Relaxed structures from a DFT study of these cases:
- an O vacancy with added 2 H near the interface of amorphous Al2O3 on amorphous InGaZn4O7
- an O vacancy near the interface of amorphous Al2O3 on amorphous InGaZn4O7

They can include metastable forms and reference structures, such as a clean host or a free molecule. Learned potentials proposed many of the starting structures, and made any amorphous part.

A periodic cell (Al52Ga11H2In11O154Zn44), relaxed in r2SCAN:
274
Lattice="11 0 0 0 11 0 0 0 25.5228" pbc="T T T"
Zn 3.514 4.372 0.06
Zn 0.541 1.347 0.17
O 5.465 3.857 0.162
O 8.557 7.742 0.176
Al 10.656 4.574 0.358
Zn 2.191 6.986 0.439
Zn 5.071 8.635 0.427
Ga 6.625 0.484 0.531
Zn 10.488 7.875 0.527
O 7.011 9.721 0.591
In 7.548 5.8 0.705
O 3.187 8.872 0.799
Zn 8.596 2.301 1.417
O 2.968 5.586 1.434
O 5.982 7.197 1.435
O 3.898 1.867 1.631
O 10.407 1.54 1.773
O 7.719 3.96 2.048
O 6.848 1.363 2.118
O 10.833 4.449 2.138
O 0.882 7.574 2.101
In 7.733 8.425 2.142
In 5.664 3.179 2.274
Zn 4.445 6.49 2.392
O 8.636 6.549 2.529
Zn 1.343 5.646 2.611
Zn 2.374 8.882 2.654
Zn 10.681 10.871 2.711
O 9.553 9.313 2.943
O 1.661 10.682 2.946
Ga 3.051 0.957 3.01
Zn 0.313 2.74 3.163
O 4.856 4.852 3.324
In 8.932 4.784 3.624
Zn 10.529 7.678 3.561
O 3.799 7.894 3.622
O 6.971 9.594 3.656
Zn 6.326 0.602 3.838
O 2.144 2.404 3.794
O 4.397 10.956 3.759
O 5.428 2.465 4.394
Zn 5.252 8.981 4.411
O 1.936 5.462 4.467
Ga 8.68 10.021 4.599
O 10.308 0.169 4.727
O 10.176 3.329 4.698
In 3.404 3.831 4.694
Zn 5.753 5.768 4.804
O 0.987 8.434 4.838
O 9.944 6.341 4.989
Zn 1.11 10.401 5.014
Zn 2.626 7.266 5.091
O 7.694 0.453 5.331
O 7.564 5.008 5.261
O 6.395 7.412 5.512
Zn 4.335 0.608 5.628
Zn 9.442 1.61 5.826
In 0.346 4.824 5.77
Ga 8.178 6.882 5.857
O 8.956 8.69 5.854
O 2.471 0.254 6.112
In 6.458 3.266 6.142
O 4.674 4.683 6.078
O 5.045 9.793 6.188
O 1.888 3.576 6.642
In 10.834 8.057 6.593
O 3.312 7.716 6.833
Zn 1.51 1.668 6.893
Zn 6.661 10.8 6.87
O 5.437 1.473 7.04
O 8.21 2.465 7.111
Zn 5.365 8.127 7.153
Zn 2.919 9.634 7.307
O 0.613 6.235 7.411
O 10.738 1.455 7.554
O 0.921 9.432 7.644
O 8.711 6.842 7.694
Zn 4.669 5.117 7.949
O 6.237 4.025 8.225
Zn 2.348 6.865 8.244
Zn 9.737 2.887 8.413
O 6.795 9.65 8.414
Zn 4.229 1.226 8.524
Ga 1.988 3.833 8.498
O 5.591 6.766 8.484
Zn 0.11 10.856 8.619
Zn 6.978 2.28 8.676
Zn 7.299 5.643 8.684
Zn 10.289 5.76 8.848
O 3.877 10.334 8.901
O 2.594 2.148 8.963
O 3.116 5.139 9.129
In 8.368 8.471 9.052
O 8.82 4.505 9.189
O 0.412 4.028 9.4
O 9.534 10.113 9.674
O 5.693 1.419 9.9
O 2.403 7.716 9.943
O 8.615 2.048 10.041
Zn 5.681 10.232 9.986
O 10.431 7.102 10.271
Zn 5.541 7.291 10.325
O 1.154 10.974 10.326
O 7.523 7.06 10.37
In 2.857 9.646 10.622
Ga 8.512 0.341 10.688
Ga 8.437 3.754 10.848
In 2.171 1.722 10.998
Zn 3.479 5.116 11.104
Ga 1.06 7.281 11.064
O 4.765 8.839 11.206
Zn 0.417 4.406 11.333
Zn 10.762 9.946 11.348
O 7.087 10.461 11.33
Ga 5.464 2.459 11.364
O 6.697 3.84 11.409
O 3.789 3.231 11.67
Zn 8.938 6.831 11.672
O 3.503 0.321 11.812
O 9.586 4.862 11.782
O 4.936 6.115 11.893
O 0.669 2.646 12.145
O 1.705 5.789 12.075
O 9.614 0.286 12.193
O 1.076 8.781 12.164
O 9.213 8.546 12.615
Zn 6.443 5.286 12.726
Zn 4.721 7.814 12.864
Zn 7.711 9.67 12.938
Ga 10.174 1.813 12.978
O 5.686 1.615 13.135
O 8.591 2.756 13.211
Al 4.152 0.614 13.392
O 8.025 6.074 13.613
Zn 10.74 8.305 13.608
Zn 9.31 4.675 13.723
Zn 4.235 3.357 13.875
Al 2.054 6.129 13.89
O 3.082 7.595 13.927
O 6.362 8.183 14.014
O 3.144 1.734 14.214
Ga 7.063 2.433 14.176
Zn 1.502 2.807 14.155
O 6.131 4.088 14.329
O 2.74 4.547 14.319
O 4.286 10.052 14.294
O 0.158 1.297 14.389
O 10.858 4.049 14.498
O 0.514 6.866 14.473
H 1.257 9.843 14.709
O 7.162 10.552 14.656
Al 2.856 9.062 14.841
Al 7.634 7.226 14.895
Al 5.822 9.499 15.084
Al 0.295 0.135 15.592
O 8.947 7.979 15.791
O 7.67 1.835 15.853
Al 8.057 0.138 16.019
Al 5.901 4.811 16.042
O 9.706 10.497 16.002
O 4.576 3.265 16.146
Al 10.872 3.952 16.215
Al 3.01 4.409 16.2
O 4.366 5.705 16.158
O 6.82 6.423 16.215
Al 0.406 6.734 16.232
O 1.55 3.258 16.337
O 1.954 5.985 16.39
O 3.044 9.083 16.523
H 4.192 10.822 16.587
O 5.064 0.255 16.713
O 10.166 5.573 16.732
O 6.046 8.905 16.713
O 7.426 4.205 16.922
O 0.375 8.327 17.046
Al 9.725 8.988 16.964
O 0.985 0.541 17.051
O 9.865 2.972 17.209
Al 4.783 1.977 17.274
Al 7.983 2.608 17.502
Al 1.616 2.022 17.612
Al 8.561 5.412 17.569
Al 3.471 6.258 17.632
O 7.617 10.884 17.723
Al 6.356 7.439 17.792
Al 1.957 8.836 17.855
O 3.266 1.594 18.08
O 3.16 4.546 18.101
Al 5.983 10.204 18.06
O 6.188 2.405 18.266
O 5.028 6.506 18.525
O 7.753 6.621 18.581
O 2.501 7.35 18.617
O 9.486 9.431 18.67
O 8.807 1.844 18.982
O 1.04 2.915 19.005
O 2.203 10.144 18.968
Al 10.174 3.073 19.114
O 9.099 4.546 19.106
O 5.962 8.785 19.119
Al 8.916 0.104 19.254
O 5.086 0.15 19.416
Al 3.325 0.428 19.426
Al 2.531 4.135 19.696
Al 5.78 3.084 19.827
O 1.117 5.359 20.029
O 6.471 4.678 20.124
Al 10.003 8.494 20.072
O 3.98 3.011 20.23
Al 8.165 5.631 20.184
Al 5.206 5.902 20.164
O 0.73 8.448 20.166
O 10.653 0.279 20.303
Al 2.001 7.025 20.335
O 9.373 6.963 20.469
Al 1.158 10.187 20.525
Al 5.03 8.607 20.613
O 7.759 10.796 20.572
O 3.571 5.538 20.66
O 2.423 0.458 20.937
Al 6.13 0.309 20.973
O 10.438 3.086 20.953
O 3.306 8.312 21.001
O 5.986 2.049 21.236
O 5.863 7.139 21.236
Al 0.472 4.459 21.395
O 9.494 9.169 21.633
Al 10.709 1.488 21.686
O 5.291 9.938 21.701
Al 4.35 2.567 21.952
O 2.091 3.826 21.953
O 8.339 5.573 22.038
O 1.809 6.657 22.138
Al 9.022 7.316 22.201
Al 8.427 10.476 22.251
O 0.914 10.082 22.448
O 9.206 1.141 22.532
Al 3.249 5.329 22.519
Al 2.311 0.335 22.73
O 4.694 4.076 22.834
Al 2.967 8.045 22.781
O 3.985 1.106 22.853
O 1.025 1.669 22.933
O 6.831 0.287 22.985
O 10.735 4.85 22.964
O 7.623 7.951 23.023
Al 5.97 7.209 23.131
O 4.2 6.8 23.172
O 10.425 7.503 23.288
O 7.517 3.384 23.397
Al 8.908 4.602 23.364
Al 5.054 10.493 23.434
Al 10.617 9.297 23.469
O 3.259 9.79 23.494
Al 7.863 1.663 23.554
Al 1.592 3.301 23.738
Al 0.799 6.362 23.682
O 8.972 9.947 23.915
Al 6.015 4.219 24.034
O 2.232 5.08 24.059
O 5.74 8.835 24.133
O 6.537 5.87 24.229
O 1.926 7.84 24.253
Al 7.704 8.882 24.585
O 3.001 2.757 24.683
Al 2.109 9.543 25.023
O 5.035 0.369 25.101
O 0.378 3.18 25.09
O 9.048 4.722 25.136
O 0.291 9.504 25.167
O 2.151 0.347 25.274
O 7.976 1.469 25.271
O 0.317 6.14 25.439
Al 3.611 1.363 25.484

A periodic cell (Al52Ga11H2In11O154Zn44, charge +2), relaxed in r2SCAN:
274
Lattice="11 0 0 0 11 0 0 0 25.5228" pbc="T T T"
O 2.197 0.317 0.007
Al 3.645 1.339 0.055
Zn 3.56 4.355 0.082
Zn 0.578 1.326 0.236
O 5.498 3.828 0.183
O 8.599 7.76 0.198
Al 10.692 4.56 0.351
Zn 2.268 6.948 0.371
Zn 5.116 8.637 0.393
Ga 6.654 0.49 0.523
Zn 10.534 7.889 0.524
O 7.032 9.723 0.564
In 7.591 5.822 0.695
O 3.23 8.826 0.792
Zn 8.608 2.318 1.407
O 2.992 5.589 1.445
O 6.022 7.204 1.443
O 3.949 1.876 1.706
O 10.415 1.569 1.827
O 6.873 1.37 2.116
O 7.752 3.988 2.064
O 10.848 4.463 2.142
O 0.88 7.602 2.105
In 7.749 8.461 2.135
In 5.697 3.199 2.281
Zn 4.459 6.53 2.381
Zn 1.347 5.688 2.57
O 8.691 6.6 2.571
Zn 2.37 8.906 2.617
Zn 10.676 10.899 2.757
Ga 3.042 0.968 3.047
O 9.542 9.353 2.974
O 1.656 10.691 3.009
Zn 0.319 2.775 3.178
O 4.85 4.883 3.313
Zn 10.488 7.682 3.531
In 8.93 4.816 3.638
O 3.794 7.925 3.615
O 6.962 9.627 3.647
O 2.148 2.435 3.811
O 4.39 10.991 3.821
Zn 6.303 0.658 3.857
O 5.481 2.535 4.373
O 1.934 5.483 4.436
Zn 5.264 8.996 4.403
Ga 8.644 10.048 4.617
O 10.181 3.384 4.712
In 3.413 3.859 4.667
O 10.271 0.199 4.767
Zn 5.732 5.765 4.796
O 0.921 8.42 4.843
O 9.931 6.354 5.036
Zn 2.588 7.309 5.046
Zn 1.044 10.378 5.055
O 7.673 0.493 5.348
O 7.553 5.031 5.266
O 6.346 7.406 5.507
Zn 4.265 0.529 5.697
In 0.356 4.857 5.73
Zn 9.409 1.62 5.898
Ga 8.117 6.882 5.877
O 8.888 8.699 5.866
O 2.393 0.248 6.138
O 4.634 4.703 6.086
In 6.427 3.287 6.173
O 5.096 9.782 6.192
O 1.813 3.605 6.617
In 10.758 8.001 6.579
O 3.215 7.752 6.81
Zn 6.63 10.885 6.891
O 5.357 1.524 6.993
Zn 1.487 1.679 6.964
Zn 5.232 8.117 7.121
O 8.184 2.526 7.154
O 0.56 6.192 7.402
Zn 2.763 9.635 7.361
O 10.678 1.518 7.565
O 0.776 9.439 7.6
O 8.687 6.879 7.709
Zn 4.659 5.182 7.967
O 6.227 4.106 8.222
Zn 2.299 6.848 8.232
Zn 4.224 1.251 8.525
Zn 9.693 2.92 8.54
Ga 1.944 3.889 8.47
O 5.585 6.849 8.488
O 6.795 9.939 8.533
Zn 10.994 10.88 8.584
O 2.535 2.165 8.819
Zn 6.996 2.415 8.77
Zn 7.279 5.685 8.823
O 3.788 10.382 8.839
Zn 10.221 5.77 8.884
In 8.24 8.566 8.958
O 3.09 5.152 9.101
O 0.353 4.017 9.369
O 8.764 4.535 9.378
O 9.455 10.137 9.631
O 5.647 1.544 9.912
O 2.453 7.676 9.908
O 8.558 2.115 10.104
Zn 5.644 10.383 10.111
O 1.052 0.022 10.248
O 10.514 7.147 10.2
O 7.505 7.195 10.352
Zn 5.487 7.374 10.351
In 2.763 9.686 10.554
Ga 8.462 0.377 10.659
In 2.082 1.768 10.848
Ga 8.351 3.784 11.116
Ga 1.112 7.272 11.079
O 4.704 8.963 11.136
Zn 3.42 5.24 11.199
Ga 5.312 2.66 11.314
Zn 0.221 4.452 11.314
Zn 10.728 9.867 11.299
O 3.597 3.297 11.532
O 6.559 4.021 11.47
O 7.066 10.576 11.465
O 3.498 0.452 11.624
Zn 9.008 7.064 11.573
O 9.461 5.084 11.896
O 4.879 6.298 11.899
O 0.591 2.654 12.025
O 1.573 5.701 12.038
O 1.29 8.85 12.007
O 9.599 0.276 12.155
O 9.546 8.656 12.518
Zn 6.427 5.605 12.812
Zn 4.32 8.14 12.823
Ga 10.134 1.817 12.906
O 8.526 2.743 12.936
Zn 8.084 9.808 12.918
O 5.48 1.843 13.145
Al 4.166 0.514 13.213
Zn 0.178 8.829 13.73
Zn 9.586 5.636 13.787
O 7.86 6.563 13.767
Zn 1.478 2.857 13.909
O 2.961 7.147 13.884
Ga 7.089 2.555 14.039
Zn 4.364 3.348 14.015
Al 1.665 5.859 13.971
O 4.411 10.021 14.001
O 2.987 1.437 14.217
O 0.133 6.912 14.216
O 6.223 4.208 14.337
O 2.769 4.338 14.262
O 0.049 4.366 14.256
O 0.104 1.484 14.381
O 5.547 7.827 14.656
H 0.668 9.88 14.729
O 7.208 9.913 14.655
H 2.501 0.837 14.803
Al 7.439 7.55 15.238
Al 3.985 7.202 15.255
Al 5.52 9.583 15.282
O 7.418 1.645 15.633
Al 10.833 3.947 15.949
O 1.665 5.877 15.942
Al 10.563 1.066 15.966
Al 0.081 6.812 16.014
O 9.088 7.917 15.981
O 9.485 10.681 16.02
Al 7.745 10.933 15.994
O 4.598 3.2 16.103
Al 5.974 4.703 16.077
O 4.346 5.671 16.09
Al 2.852 4.409 16.17
O 1.471 3.213 16.297
O 6.928 6.293 16.426
O 5.306 0.016 16.539
O 9.758 2.628 16.454
O 10.034 5.441 16.577
O 3.487 8.059 16.704
O 6.452 8.806 16.781
O 7.458 4.034 16.905
Al 9.932 9.174 16.867
O 0.487 8.291 16.957
O 0.731 0.652 17.123
Al 4.867 1.722 17.068
Al 7.965 2.387 17.331
Al 8.462 5.391 17.489
Al 1.639 2.008 17.598
Al 3.592 6.35 17.745
Al 2.08 8.582 17.723
O 7.625 0.024 17.791
O 3.299 1.472 17.898
O 3.066 4.646 17.982
Al 6.472 7.415 17.976
Al 6.056 10.172 18.063
O 6.182 2.287 18.159
O 5.126 6.406 18.585
O 9.568 9.46 18.605
O 7.83 6.553 18.706
O 2.392 7.164 18.704
O 2.258 9.986 18.74
O 9.054 1.868 18.757
O 1.067 2.938 18.97
O 9.213 4.479 18.998
Al 8.994 0.128 19.198
Al 3.34 0.283 19.24
O 5.942 8.753 19.153
O 5.093 0.105 19.339
Al 10.269 3.077 19.283
Al 2.545 4.178 19.622
Al 5.768 3.025 19.694
Al 9.981 8.418 19.981
O 3.962 3.032 20.11
O 6.532 4.578 20.088
O 1.131 5.284 20.106
Al 8.302 5.525 20.169
Al 5.281 5.807 20.249
O 0.709 8.418 20.182
O 10.677 0.285 20.277
Al 1.931 6.996 20.397
Al 1.137 10.135 20.397
O 9.535 6.838 20.478
O 7.793 10.912 20.512
O 3.61 5.494 20.68
Al 5.022 8.563 20.656
O 2.439 0.346 20.764
Al 6.125 0.31 20.896
O 3.293 8.292 21.023
O 5.951 2.037 21.14
O 10.513 3.038 21.051
O 5.873 7.106 21.276
Al 0.555 4.412 21.501
O 9.356 9.099 21.494
Al 10.779 1.396 21.737
O 5.32 9.938 21.673
Al 4.335 2.586 21.858
O 2.162 3.768 22.047
O 8.363 5.525 22.019
O 1.831 6.606 22.179
Al 9.053 7.304 22.163
Al 8.441 10.476 22.18
O 0.887 10.092 22.374
O 9.252 1.112 22.536
Al 2.365 0.28 22.574
Al 3.285 5.301 22.556
O 3.991 1.095 22.732
O 4.733 4.052 22.819
Al 2.984 8.034 22.801
O 1.119 1.6 22.947
O 6.858 0.29 22.965
O 10.754 4.854 23.012
O 7.665 7.852 23.077
O 4.215 6.792 23.212
Al 5.996 7.178 23.16
O 10.456 7.528 23.264
O 7.549 3.352 23.411
Al 8.919 4.59 23.375
Al 5.087 10.529 23.4
Al 10.669 9.305 23.483
O 3.249 9.825 23.494
Al 7.91 1.633 23.556
Al 0.795 6.358 23.694
Al 1.676 3.235 23.792
O 9.003 9.918 23.842
Al 6.038 4.17 24.04
O 2.278 5.063 24.118
O 5.763 8.846 24.099
O 6.547 5.827 24.26
O 1.923 7.867 24.251
Al 7.747 8.872 24.56
O 3.07 2.71 24.73
O 5.063 0.394 25.081
O 0.422 3.144 25.112
Al 2.141 9.57 25.053
O 9.073 4.706 25.154
O 0.317 9.544 25.169
O 8.034 1.442 25.276
O 0.339 6.141 25.453

A periodic cell (Al52Ga11H2In11O154Zn44, charge +2), relaxed in r2SCAN:
274
Lattice="11 0 0 0 11 0 0 0 25.5228" pbc="T T T"
O 2.172 0.276 0.018
Al 3.613 1.307 0.065
Zn 3.541 4.335 0.061
Zn 0.554 1.29 0.21
O 5.482 3.813 0.168
O 8.567 7.741 0.197
Zn 2.276 6.914 0.341
Al 10.679 4.532 0.358
Zn 10.524 7.866 0.443
Zn 5.099 8.629 0.405
Ga 6.636 0.482 0.52
O 6.997 9.71 0.589
In 7.577 5.819 0.679
O 3.207 8.798 0.779
Zn 8.605 2.305 1.399
O 2.991 5.574 1.444
O 6.025 7.199 1.463
O 3.956 1.84 1.718
O 10.419 1.568 1.836
O 6.867 1.368 2.114
O 7.764 3.993 2.059
O 0.877 7.597 2.106
In 7.756 8.463 2.146
O 10.848 4.45 2.153
In 5.704 3.2 2.255
Zn 4.445 6.539 2.377
Zn 1.345 5.69 2.565
O 8.717 6.614 2.587
Zn 2.37 8.896 2.594
Zn 10.687 10.901 2.754
O 9.551 9.367 3.001
O 1.681 10.691 3.019
Ga 3.074 0.961 3.084
Zn 0.341 2.765 3.188
O 4.857 4.884 3.289
Zn 10.494 7.685 3.519
In 8.97 4.818 3.624
O 3.819 7.952 3.626
O 6.989 9.653 3.658
O 2.169 2.426 3.847
Zn 6.317 0.685 3.876
O 4.405 10.992 3.908
O 5.505 2.559 4.363
O 1.945 5.485 4.444
Zn 5.302 9.025 4.423
Ga 8.662 10.078 4.63
O 10.23 3.407 4.735
In 3.444 3.866 4.656
Zn 5.777 5.758 4.743
O 10.306 0.227 4.778
O 0.945 8.461 4.861
Zn 2.593 7.317 5.027
Zn 1.087 10.425 5.019
O 9.953 6.389 5.057
O 7.589 5.04 5.244
O 7.713 0.543 5.349
O 6.378 7.399 5.468
Zn 4.297 0.471 5.795
In 0.393 4.873 5.771
Zn 9.465 1.653 5.902
Ga 8.156 6.898 5.859
O 8.894 8.751 5.918
In 6.458 3.309 6.146
O 4.649 4.747 6.063
O 2.401 0.242 6.188
O 5.292 9.797 6.27
In 10.79 8.064 6.581
O 1.841 3.613 6.705
O 3.223 7.788 6.798
Zn 6.728 0 6.954
O 5.361 1.564 7.018
Zn 1.524 1.696 7.012
Zn 5.223 8.056 7.042
O 8.24 2.573 7.128
O 0.584 6.256 7.4
Zn 2.704 9.627 7.393
O 10.722 1.521 7.63
O 8.691 6.908 7.708
O 0.759 9.444 7.745
Zn 4.679 5.207 7.947
O 6.277 4.183 8.156
Zn 2.322 6.857 8.233
O 5.605 6.892 8.487
Zn 4.228 1.375 8.586
Zn 9.752 2.94 8.573
Ga 1.984 3.865 8.572
Zn 7.08 2.523 8.739
Zn 0.085 10.955 8.734
Zn 7.318 5.735 8.805
O 7.137 10.334 8.756
O 3.82 10.412 8.78
Zn 10.256 5.811 8.893
In 8.384 8.615 8.938
O 2.545 2.179 9.03
O 3.128 5.19 9.112
O 0.367 4.119 9.379
O 8.796 4.564 9.36
O 9.525 10.159 9.752
Zn 5.536 10.352 9.838
O 5.74 1.686 9.865
O 2.462 7.742 9.897
O 8.566 2.126 10.107
O 10.49 7.234 10.185
O 7.557 7.313 10.334
O 1.153 0.103 10.429
Zn 5.563 7.373 10.361
Ga 8.267 0.359 10.549
In 2.804 9.731 10.562
Ga 1.098 7.334 11.04
Ga 8.409 3.847 11.107
O 4.778 8.997 11.101
In 2.287 1.773 11.216
Zn 3.451 5.321 11.191
Ga 5.442 2.817 11.264
O 6.623 4.218 11.348
Zn 0.277 4.485 11.334
O 3.906 0.436 11.393
Zn 10.739 9.985 11.377
O 3.736 3.41 11.588
Zn 9.003 7.09 11.62
O 6.84 10.715 11.643
O 9.525 5.157 11.887
O 4.903 6.371 11.916
O 0.537 2.694 12.025
O 1.615 5.789 12.03
O 1.283 8.878 12.037
O 9.429 0.317 12.116
Al 5.259 0.146 12.491
O 9.545 8.697 12.575
Ga 10.058 1.868 12.841
Zn 6.41 5.582 12.838
Zn 4.431 8.185 12.825
O 8.506 2.849 12.868
O 5.721 1.865 13.009
Zn 8.174 9.936 12.985
O 2.747 1.661 13.55
O 7.864 6.56 13.742
Zn 0.162 8.673 13.689
Zn 9.512 5.51 13.842
O 4.669 10.194 13.816
H 2.908 0.763 13.873
Zn 4.179 3.062 13.854
Al 1.837 5.966 13.946
O 3.038 7.28 13.907
Ga 7.156 2.614 14.079
Zn 1.262 2.888 14.076
O 2.71 4.367 14.191
O 0.185 6.816 14.231
O 6.225 4.205 14.325
O 10.884 1.395 14.364
O 10.664 4.123 14.441
O 5.595 7.932 14.609
H 0.833 9.837 14.594
O 7.291 10.134 14.668
Al 7.407 7.494 15.238
Al 5.62 9.729 15.239
Al 4.078 7.251 15.281
Al 0.149 0.129 15.46
O 7.666 1.744 15.665
O 1.756 5.881 15.924
Al 7.999 0.041 15.992
O 4.497 3.116 15.967
Al 5.976 4.709 16.038
O 4.351 5.655 16.035
Al 0.178 6.721 16.041
O 9.018 7.822 15.976
O 9.649 10.456 16.047
Al 2.892 4.35 16.083
O 1.465 3.183 16.222
Al 10.76 3.872 16.155
O 6.82 6.303 16.399
O 5.276 0.043 16.522
O 10.11 5.477 16.723
O 3.481 8.056 16.709
O 6.45 8.815 16.736
O 1.065 0.445 16.821
O 7.452 4.069 16.916
O 0.467 8.271 16.92
Al 4.818 1.723 17.043
Al 9.81 8.967 16.999
O 9.848 2.815 17.169
Al 1.616 1.915 17.473
Al 7.979 2.439 17.466
Al 8.508 5.358 17.58
Al 3.543 6.298 17.694
Al 2.07 8.565 17.73
O 7.672 10.984 17.747
O 3.288 1.481 17.91
O 3.074 4.581 17.913
Al 6.421 7.401 17.941
Al 6.06 10.169 18.003
O 6.128 2.32 18.12
O 5.069 6.393 18.559
O 7.773 6.544 18.694
O 2.336 7.101 18.655
O 9.488 9.367 18.687
O 2.266 9.95 18.767
O 1.076 2.833 18.879
O 8.793 1.83 19.04
Al 10.189 3.008 19.086
O 9.146 4.489 19.094
O 5.891 8.748 19.102
Al 3.338 0.284 19.231
O 5.101 0.1 19.31
Al 8.933 0.075 19.255
Al 2.488 4.062 19.511
Al 5.741 3.005 19.695
O 3.936 3.014 20.1
O 6.476 4.571 20.109
O 1.128 5.197 20.062
Al 9.989 8.417 20.088
O 10.672 0.195 20.239
Al 8.213 5.525 20.211
Al 5.224 5.803 20.222
O 0.713 8.351 20.167
Al 1.954 6.9 20.369
Al 1.175 10.069 20.4
O 9.412 6.875 20.522
Al 4.998 8.555 20.623
O 7.74 10.733 20.551
O 3.561 5.491 20.658
O 2.44 0.334 20.759
Al 6.095 0.272 20.88
O 10.529 2.964 20.924
O 3.271 8.26 20.991
O 5.915 1.999 21.133
O 5.851 7.096 21.249
Al 0.541 4.306 21.44
O 9.485 9.115 21.646
Al 10.737 1.365 21.663
O 5.267 9.922 21.667
Al 4.283 2.568 21.851
O 2.16 3.708 22.051
O 8.33 5.496 22.069
O 1.798 6.567 22.157
Al 9.017 7.239 22.226
Al 8.393 10.426 22.23
O 0.929 10.018 22.349
O 9.216 1.075 22.501
Al 3.258 5.269 22.53
Al 2.34 0.258 22.564
O 3.954 1.085 22.752
O 4.712 4.03 22.813
Al 2.948 8.012 22.769
O 1.061 1.554 22.927
O 6.822 0.266 22.986
O 10.754 4.761 22.974
O 7.623 7.881 23.049
Al 5.957 7.173 23.142
O 4.185 6.773 23.183
O 10.42 7.45 23.313
O 7.536 3.323 23.416
Al 8.934 4.523 23.372
Al 10.61 9.267 23.392
Al 5.051 10.515 23.399
Al 7.891 1.603 23.549
O 3.236 9.799 23.493
Al 0.79 6.299 23.68
Al 1.634 3.197 23.778
O 8.96 9.912 23.898
Al 6.025 4.163 24.021
O 2.258 5.033 24.106
O 5.737 8.829 24.111
O 1.91 7.824 24.234
O 6.51 5.83 24.258
Al 7.7 8.862 24.574
O 3.014 2.68 24.758
Al 2.111 9.535 25.021
O 5.039 0.374 25.092
O 0.383 3.112 25.109
O 9.066 4.693 25.149
O 0.289 9.512 25.102
O 8.024 1.426 25.276
O 0.341 6.102 25.455
